Relaxed surfaces of VTa3P4 (Pmm2)

Miller indices refer to the conventional cell with roughly a = 6.5 Å, b = 3.3 Å, c = 11.3 Å. A slab's termination, or an adsorbate's site, needn't be the most stable one. Unless it was free, the lattice is the bulk crystal's, which may come from another functional.

A (001) slab (8 P, 6 Ta and 2 V atoms), relaxed in RPBE with the first 10 atoms held:
16
Lattice="3.3169 0 0 0 6.6171 0 0 0 24.4076" pbc="T T F"
Ta 1.658 3.309 6.314
V 1.658 0 6.417
P 0 1.579 7.073
P 0 5.038 7.073
V 0 0 8.976
Ta 0 3.309 8.975
P 1.658 1.579 9.867
P 1.658 5.038 9.867
Ta 0 1.648 11.787
Ta 0 4.969 11.787
P 1.658 0 12.788
P 1.658 3.309 12.78
Ta 1.658 1.655 14.713
Ta 1.658 4.962 14.713
P 0 0 15.717
P 0 3.309 15.715

A (001) slab with N added as an adsorbate (1 N, 16 P, 12 Ta and 4 V atoms), relaxed in RPBE with the first 20 atoms held:
33
Lattice="-6.6339 0 0 -3.3169 -6.6171 0 0 0 24.4076" pbc="T T F"
P -6.634 -3.309 6.21
P -3.317 -3.309 6.21
P -3.317 0 6.208
P 0 0 6.208
Ta -8.292 -4.962 7.21
Ta -4.975 -4.962 7.21
Ta -4.975 -1.655 7.21
Ta -1.658 -1.655 7.21
P -4.975 -3.309 9.146
P -1.658 -3.309 9.146
P -4.975 0 9.143
P -1.658 0 9.143
Ta -6.634 -4.969 10.121
Ta -3.317 -4.969 10.121
Ta -6.634 -1.648 10.121
Ta -3.317 -1.648 10.121
P -8.292 -5.038 12.04
P -4.975 -5.038 12.04
P -4.975 -1.579 12.04
P -1.658 -1.579 12.04
V -6.634 -6.597 12.929
Ta -3.317 -3.309 12.93
V -6.634 -0.02 12.93
Ta -6.634 -3.308 13.001
P -3.317 -5.097 14.703
P -3.317 -1.518 14.701
P -6.634 -4.976 14.99
P -6.634 -1.638 14.995
V -8.291 -6.615 15.425
V -4.976 -6.615 15.424
Ta -4.814 -3.307 15.746
Ta -1.82 -3.307 15.746
N -3.317 -3.302 16.99

A (001) slab with N added as an adsorbate (1 N, 16 P, 12 Ta and 4 V atoms), relaxed in RPBE with the first 20 atoms held:
33
Lattice="-6.6339 0 0 -3.3169 -6.6171 0 0 0 24.4076" pbc="T T F"
P -6.634 -3.309 6.21
P -3.317 -3.309 6.21
P -3.317 0 6.208
P 0 0 6.208
Ta -8.292 -4.962 7.21
Ta -4.975 -4.962 7.21
Ta -4.975 -1.655 7.21
Ta -1.658 -1.655 7.21
P -4.975 -3.309 9.146
P -1.658 -3.309 9.146
P -4.975 0 9.143
P -1.658 0 9.143
Ta -6.634 -4.969 10.121
Ta -3.317 -4.969 10.121
Ta -6.634 -1.648 10.121
Ta -3.317 -1.648 10.121
P -8.292 -5.038 12.04
P -4.975 -5.038 12.04
P -4.975 -1.579 12.04
P -1.658 -1.579 12.04
V -6.646 -0.027 12.922
V -3.305 -0.027 12.922
Ta -6.628 -3.284 12.966
Ta -3.323 -3.284 12.966
P -6.625 -5.076 14.703
P -3.326 -5.076 14.703
P -6.661 -1.613 14.995
P -3.29 -1.613 14.995
V -4.975 -6.562 15.498
Ta -4.975 -3.378 15.521
V -8.292 -6.415 15.788
Ta -8.292 -3.574 15.851
N -8.292 -5.163 17.047

A (001) slab (8 P, 6 Ta and 2 V atoms), relaxed in r2SCAN with the first 8 atoms held:
16
Lattice="3.2887 0 0 0 6.5601 0 0 0 24.3382" pbc="T T F"
V 0 0 10.205
Ta 0 3.28 10.202
P 1.644 1.565 11.09
P 1.644 4.995 11.09
Ta 0 1.634 12.994
Ta 0 4.926 12.994
P 1.644 0 13.966
P 1.644 3.28 13.963
Ta 1.644 3.28 7.6
V 1.644 0 8.153
P 0 1.637 8.25
P 0 4.923 8.25
Ta 1.644 1.642 15.885
Ta 1.644 4.918 15.885
P 0 0 16.875
P 0 3.28 16.873

A (001) slab (8 P, 6 Ta and 2 V atoms), relaxed in r2SCAN with the first 8 atoms held:
16
Lattice="3.2887 0 0 0 6.5601 0 0 0 24.29" pbc="T T F"
Ta 0 1.634 10.242
Ta 0 4.926 10.242
P 1.644 0 11.214
P 1.644 3.28 11.211
Ta 1.644 1.624 13.12
Ta 1.644 4.936 13.12
P 0 0 14.136
P 0 3.28 14.06
Ta 0 3.28 7.493
V 0 0 7.784
P 1.644 1.628 8.286
P 1.644 4.933 8.286
V 1.644 0 15.932
Ta 1.644 3.28 15.97
P 0 1.556 16.849
P 0 5.004 16.849

A (102) slab (24 P, 18 Ta and 6 V atoms), relaxed in r2SCAN with the first 20 atoms held:
48
Lattice="3.2887 0 0 0 17.272 0 0 0 28.1834" pbc="T T F"
P 1.644 7.932 11.716
P 0 12.323 11.881
Ta 0 9.812 12.158
V 1.644 14.093 12.2
P 0 0.53 12.913
P 1.644 4.872 12.884
Ta 0 6.746 13.208
Ta 1.644 2.399 13.275
P 1.644 10.538 13.947
P 0 14.682 13.901
V 0 12.302 14.293
Ta 1.644 16.576 14.344
P 1.644 7.366 15.014
P 0 2.972 15.103
Ta 0 9.247 15.349
Ta 1.644 4.867 15.388
P 1.644 12.915 15.983
P 0 0.034 16.148
Ta 0 14.795 16.424
V 1.644 1.805 16.467
P 1.644 3.106 7.562
Ta 0 4.818 8.095
P 1.644 17.073 8.55
P 0 12.918 8.594
Ta 0 1.696 8.929
Ta 1.644 14.662 9.185
P 0 9.691 9.616
P 1.644 5.673 9.708
Ta 1.644 11.59 10.044
V 0 7.34 10.129
P 1.644 2.377 10.741
P 0 15.274 10.915
Ta 0 4.268 11.069
Ta 1.644 17.167 11.099
P 1.644 9.865 17.137
P 0 5.483 17.188
Ta 0 11.752 17.536
Ta 1.644 7.362 17.568
P 0 2.349 18.226
V 0 0.063 18.397
P 1.644 15.804 18.53
Ta 1.644 4.242 18.63
Ta 0 14.132 19.137
P 0 8.075 19.495
Ta 1.644 9.859 19.525
P 1.644 12.286 19.563
V 1.644 6.579 20.225
P 0 4.904 20.494

A (212) slab (40 P, 30 Ta and 10 V atoms), relaxed in r2SCAN with the first 16 atoms held:
80
Lattice="9.2896 0 0 -4.6325 12.1555 0 0 0 23.921" pbc="T T F"
Ta 5.811 3.892 11.742
V 2.329 0.869 11.754
Ta 6.973 0.866 11.753
Ta 1.175 3.888 11.75
Ta -2.321 6.998 11.763
Ta 2.346 6.989 11.783
V -3.468 10.035 11.774
Ta 1.177 10.048 11.78
P 4.598 1.707 12.043
P 0.059 1.666 12.141
P -1.152 4.785 12.117
P 3.493 4.789 12.118
P 0.012 7.862 12.132
P -1.208 10.899 12.064
P 4.657 7.932 12.161
P 3.561 10.851 12.179
P 8.05 0.514 7.618
P 4.759 3.43 7.637
P -0.009 3.5 7.554
Ta 1.235 5.689 7.627
Ta 5.877 5.667 7.625
P -1.12 6.597 7.555
P 3.536 6.567 7.564
Ta 2.262 8.738 7.638
P 4.624 9.644 7.587
P 0.003 9.729 7.638
P 3.554 0.452 7.724
Ta 2.333 2.63 7.678
V 7.013 2.67 7.725
Ta -2.331 8.794 7.681
Ta -3.43 11.823 7.705
V 1.173 11.797 7.761
Ta 0.033 1.752 9.55
Ta -1.157 4.795 9.527
Ta 3.497 4.781 9.531
Ta 0.008 7.886 9.546
V 4.677 1.745 9.587
Ta 4.678 7.883 9.555
V -1.157 10.911 9.602
Ta 3.475 10.917 9.573
P 6.945 2.595 9.966
P 1.159 5.683 10.009
P 5.801 5.684 10.004
P 2.356 8.738 10.018
P 1.081 11.777 10
P 2.433 2.547 10.054
P -2.295 8.827 10.053
P -3.432 11.724 10.086
Ta -1.141 3.003 13.946
Ta 3.498 3.005 13.938
V 3.485 9.142 13.923
Ta -1.155 9.16 13.934
Ta -0.002 12.145 13.915
V 4.647 12.139 13.919
Ta 0.025 6.09 13.96
Ta 4.643 6.107 13.952
P 2.242 0.844 14.182
P -3.53 10.03 14.204
P 7.003 0.802 14.287
P 1.19 3.902 14.285
P 5.832 3.906 14.288
P -2.326 6.977 14.283
P 2.33 7.042 14.319
P 1.23 9.977 14.293
V 1.134 8.278 15.903
V 2.34 11.246 15.889
Ta -2.287 11.269 15.929
Ta 1.107 2.102 15.968
Ta 5.779 2.106 15.977
Ta 2.377 5.219 15.985
Ta 7.031 5.223 15.999
Ta 5.758 8.295 15.953
P 3.353 9.166 16.377
P 4.666 12.058 16.386
P 3.391 2.985 16.534
P 8.059 3.027 16.546
P 0.117 6.181 16.519
P -1.214 9.09 16.497
P 0.14 12.067 16.496
P 4.735 6.101 16.556

A (013) slab (40 P, 30 Ta and 10 V atoms), relaxed in r2SCAN with the first 24 atoms held:
80
Lattice="6.5601 0 0 0 14.9507 0 0 0 26.0438" pbc="T T F"
V 0 2.155 11.147
Ta 3.28 2.153 11.146
Ta 1.624 9.669 11.181
Ta 4.936 9.669 11.181
P 0 6.067 12.394
P 3.28 6.064 12.392
P 1.552 13.549 12.4
P 5.008 13.549 12.4
P 1.565 1.735 12.967
P 4.995 1.735 12.967
Ta 1.634 4.251 12.988
Ta 4.926 4.251 12.988
P 3.28 9.29 13.037
V 0 11.781 13.036
Ta 3.28 11.791 13.045
P 0 9.347 13.087
V 0 14.935 13.618
Ta 3.28 14.933 13.617
Ta 1.624 7.498 13.652
Ta 4.936 7.498 13.652
P 0 3.896 14.865
P 3.28 3.894 14.863
P 1.552 11.378 14.871
P 5.008 11.378 14.871
P 0 10.311 7.418
P 3.28 10.308 7.39
P 1.549 2.772 7.534
P 5.011 2.772 7.534
P 1.586 6.119 7.979
P 4.974 6.119 7.979
P 3.28 13.653 8.023
P 0 13.738 8.149
Ta 3.28 1.192 8.239
Ta 1.637 8.642 8.18
Ta 4.923 8.642 8.18
V 0 1.179 8.35
Ta 3.28 4.336 8.627
V 0 4.361 8.653
Ta 1.613 11.854 8.66
Ta 4.947 11.854 8.66
P 1.572 0.732 10.021
P 4.988 0.732 10.021
P 0 8.229 9.978
P 3.28 8.233 9.973
P 1.576 3.909 10.48
P 4.984 3.909 10.48
Ta 1.639 6.405 10.503
Ta 4.921 6.405 10.503
P 3.28 11.452 10.529
P 0 11.526 10.581
V 0 13.936 10.571
Ta 3.28 13.923 10.564
Ta 1.636 2.088 15.442
Ta 4.924 2.088 15.442
P 1.561 14.511 15.436
P 4.999 14.511 15.436
P 0 7.128 15.509
P 3.28 7.066 15.489
V 0 9.616 15.513
Ta 3.28 9.611 15.56
V 0 12.753 16.141
Ta 1.629 5.275 16.189
Ta 4.931 5.275 16.189
Ta 3.28 12.779 16.157
P 0 1.703 17.299
P 3.28 1.766 17.337
P 1.588 9.046 17.571
P 4.972 9.046 17.571
V 0 7.367 17.761
V 0 10.738 17.757
Ta 1.66 14.945 17.809
Ta 4.9 14.945 17.809
Ta 3.28 7.373 17.851
P 3.28 4.94 18.22
P 0 5.045 18.186
Ta 3.28 10.724 18.164
P 1.57 12.527 18.171
P 4.99 12.527 18.171
Ta 1.577 3.134 18.468
Ta 4.983 3.134 18.468

A (103) slab (32 P, 24 Ta and 8 V atoms), relaxed in r2SCAN with the first 26 atoms held:
64
Lattice="3.2887 0 0 0 22.6604 0 0 0 28.9161" pbc="T T F"
P 0 19.228 11.71
P 1.644 3.714 12.425
Ta 0 5.615 12.39
P 1.644 9.478 12.402
V 0 11.276 12.41
Ta 1.644 1.358 13.275
P 0 16.54 13.289
V 1.644 18.339 13.269
P 0 22.115 13.27
P 1.644 6.564 14.047
Ta 0 8.474 14.022
P 1.644 12.196 13.954
Ta 0 14.126 14.033
P 0 19.236 14.828
Ta 1.644 4.18 14.885
Ta 1.644 21.18 14.907
P 0 2.265 14.962
Ta 0 11.312 15.642
P 1.644 9.411 15.677
P 1.644 15.175 15.654
V 0 16.973 15.662
V 1.644 1.376 16.521
P 0 5.152 16.522
Ta 1.644 7.056 16.527
P 0 22.237 16.541
P 1.644 17.894 17.206
P 1.644 0.871 7.416
Ta 0 2.619 7.87
P 0 7.788 8.256
Ta 1.644 9.613 8.515
P 1.644 20.576 9.104
Ta 0 22.514 9.126
P 1.644 3.926 9.151
V 0 5.615 9.289
P 0 10.86 9.873
P 0 16.46 9.896
Ta 1.644 18.306 10.14
V 1.644 12.457 10.323
P 1.644 6.523 10.749
Ta 0 8.443 10.737
P 1.644 0.834 10.799
Ta 0 2.755 10.769
P 0 13.566 11.577
Ta 1.644 15.562 11.616
Ta 1.644 21.12 11.605
P 1.644 12.293 17.296
Ta 0 14.188 17.252
Ta 0 19.828 17.341
P 0 2.25 18.147
Ta 1.644 4.198 18.182
P 0 8.053 18.194
Ta 1.644 9.964 18.174
V 0 0.032 18.75
P 1.644 15.108 18.886
Ta 0 17.037 18.957
P 1.644 21.208 19.193
V 1.644 6.767 19.305
Ta 1.644 12.72 19.772
P 0 5.185 19.9
P 0 10.834 19.896
Ta 0 19.661 20.103
P 1.644 17.911 20.855
Ta 1.644 15.492 21.224
P 0 13.743 21.495

A (101) slab (16 P, 12 Ta and 4 V atoms), relaxed in r2SCAN with the first 12 atoms held:
32
Lattice="3.2887 0 0 0 13.0083 0 0 0 26.1975" pbc="T T F"
Ta 0 8.133 11.173
Ta 0 11.374 11.186
P 0 0.828 11.749
P 0 3.946 11.726
V 1.644 2.396 12.631
Ta 1.644 5.643 12.616
P 1.644 8.127 13.083
P 1.644 11.473 13.115
V 0 0.017 14.02
Ta 0 9.793 14.016
P 0 2.394 14.43
P 0 5.666 14.52
P 1.644 8.232 7.501
Ta 0 6.609 8.447
V 0 9.597 8.536
P 0 2.417 8.83
P 0 12.038 8.752
Ta 1.644 0.712 9.757
Ta 1.644 3.994 9.804
P 1.644 9.742 10.229
P 1.644 6.453 10.251
Ta 1.644 4.01 15.514
Ta 1.644 7.314 15.534
P 1.644 13.005 15.844
P 1.644 9.809 15.911
Ta 0 1.605 16.689
Ta 0 11.432 16.923
P 0 3.911 17.564
P 0 7.356 17.592
V 1.644 5.682 17.711
Ta 1.644 9.131 18.197
P 1.644 11.389 18.916

A (205) slab (48 P, 36 Ta and 12 V atoms), relaxed in r2SCAN with the first 43 atoms held:
96
Lattice="3.2887 0 0 0 39.7567 0 0 0 28.147" pbc="T T F"
Ta 1.644 18.989 11.447
Ta 1.644 38.841 11.429
P 1.644 4.233 12.646
P 0 14.095 12.604
P 1.644 24.114 12.643
P 0 34.118 12.703
Ta 0 6.131 12.767
Ta 1.644 16.026 12.842
Ta 0 26.02 12.774
V 1.644 35.912 12.831
P 1.644 29.735 13.011
P 1.644 9.98 13.095
P 0 39.676 13.141
V 0 11.771 13.25
P 0 19.755 13.203
Ta 0 31.651 13.248
Ta 1.644 1.816 13.301
Ta 1.644 21.669 13.283
P 1.644 6.942 14.497
P 1.644 26.818 14.5
P 0 36.68 14.458
Ta 0 8.847 14.628
P 0 16.946 14.557
Ta 0 28.715 14.621
V 1.644 18.74 14.684
Ta 1.644 38.611 14.696
P 1.644 12.562 14.864
P 1.644 32.565 14.949
P 0 22.504 14.994
P 0 2.582 15.057
Ta 1.644 4.497 15.136
Ta 0 14.479 15.101
V 0 34.356 15.103
Ta 1.644 24.401 15.154
P 0 19.507 16.311
P 1.644 9.646 16.353
P 1.644 29.526 16.35
P 0 39.53 16.41
V 1.644 1.568 16.538
Ta 0 11.543 16.474
Ta 1.644 21.438 16.549
Ta 0 31.432 16.481
P 1.644 35.147 16.718
P 1.644 1.901 7.551
Ta 0 3.661 7.896
P 0 8.584 8.816
P 1.644 38.48 8.898
Ta 0 0.645 9.063
Ta 1.644 10.389 9.224
P 1.644 24.39 9.219
P 1.644 4.661 9.419
P 0 34.359 9.363
V 0 6.336 9.695
Ta 1.644 36.151 9.773
Ta 0 26.076 9.873
P 0 11.551 10.652
P 1.644 21.358 10.719
P 0 31.276 10.732
P 1.644 1.507 10.789
Ta 0 3.418 10.918
Ta 0 23.28 10.898
Ta 1.644 33.2 10.955
P 1.644 7.167 11.211
P 0 17.144 11.199
P 1.644 27.316 11.232
Ta 0 9.079 11.348
V 1.644 13.088 11.271
P 0 36.941 11.43
V 0 29.003 11.5
V 0 17.26 16.787
P 0 5.298 16.862
P 0 25.251 16.898
Ta 1.644 7.208 17.036
Ta 1.644 27.145 17.042
Ta 0 37.059 17.007
P 1.644 15.744 17.088
Ta 0 14.123 17.837
V 1.644 23.898 17.908
P 0 2.29 18.231
P 1.644 32.225 18.171
P 0 22.267 18.348
Ta 1.644 4.218 18.43
P 1.644 12.319 18.426
Ta 0 34.144 18.39
V 0 0.032 18.651
Ta 1.644 9.908 18.717
P 0 27.877 18.833
P 0 8.13 18.875
Ta 1.644 29.768 18.853
P 1.644 38.276 18.974
V 1.644 6.715 19.759
Ta 0 36.662 19.752
P 0 5.081 20.21
P 1.644 34.858 20.359
Ta 1.644 32.416 20.532
P 0 30.652 20.656

A (012) slab (32 P, 24 Ta and 8 V atoms), relaxed in r2SCAN with the first 24 atoms held:
64
Lattice="6.5601 0 0 0 13.0171 0 0 0 26.2519" pbc="T T F"
V 0 1.644 11.26
Ta 3.28 1.642 11.259
V 0 11.453 11.287
Ta 3.28 11.466 11.294
P 0 5.721 11.742
P 3.28 5.718 11.74
P 3.28 9.008 11.761
P 0 9.074 11.799
Ta 1.634 4.051 12.669
Ta 4.926 4.051 12.669
Ta 1.624 7.366 12.705
Ta 4.936 7.366 12.705
P 1.565 1.577 13.126
P 4.995 1.577 13.126
P 1.552 11.407 13.165
P 5.008 11.407 13.165
V 0 9.792 14.125
Ta 3.28 9.804 14.132
V 0 13 14.098
Ta 3.28 12.997 14.097
P 0 4.06 14.58
P 3.28 4.056 14.578
P 3.28 7.346 14.599
P 0 7.412 14.637
P 5.016 1.625 7.51
P 1.525 4.712 7.485
P 1.551 1.444 7.634
V 0.115 3.133 8.479
Ta 3.191 3.144 8.454
Ta 3.359 0.13 8.588
V 6.506 0.127 8.707
P 3.29 7.386 8.87
P 6.537 7.392 8.875
P 3.269 10.689 8.86
P 6.559 10.794 8.959
Ta 1.639 5.713 9.749
Ta 1.608 9.037 9.821
Ta 4.906 5.798 9.856
Ta 4.943 9.061 9.855
P 4.99 3.28 10.235
P 1.573 3.23 10.309
P 1.568 0.04 10.404
P 4.996 0.052 10.452
Ta 1.636 2.391 15.572
Ta 4.925 2.39 15.572
Ta 1.628 5.713 15.618
Ta 4.932 5.71 15.62
P 1.551 12.914 15.912
P 5.009 12.915 15.913
P 1.55 9.792 16.087
P 5.008 9.783 16.088
V 0.007 8.175 16.762
Ta 3.272 8.228 16.815
Ta 3.28 11.447 16.833
V -0.001 11.43 16.87
P 6.559 2.211 17.566
P 3.283 2.259 17.728
P 3.279 5.924 17.696
P 0.003 5.988 17.675
Ta 1.619 4.067 17.901
Ta 4.942 4.071 17.905
Ta 4.925 0.45 18.243
Ta 1.637 0.45 18.241
P 0.002 12.035 19.303
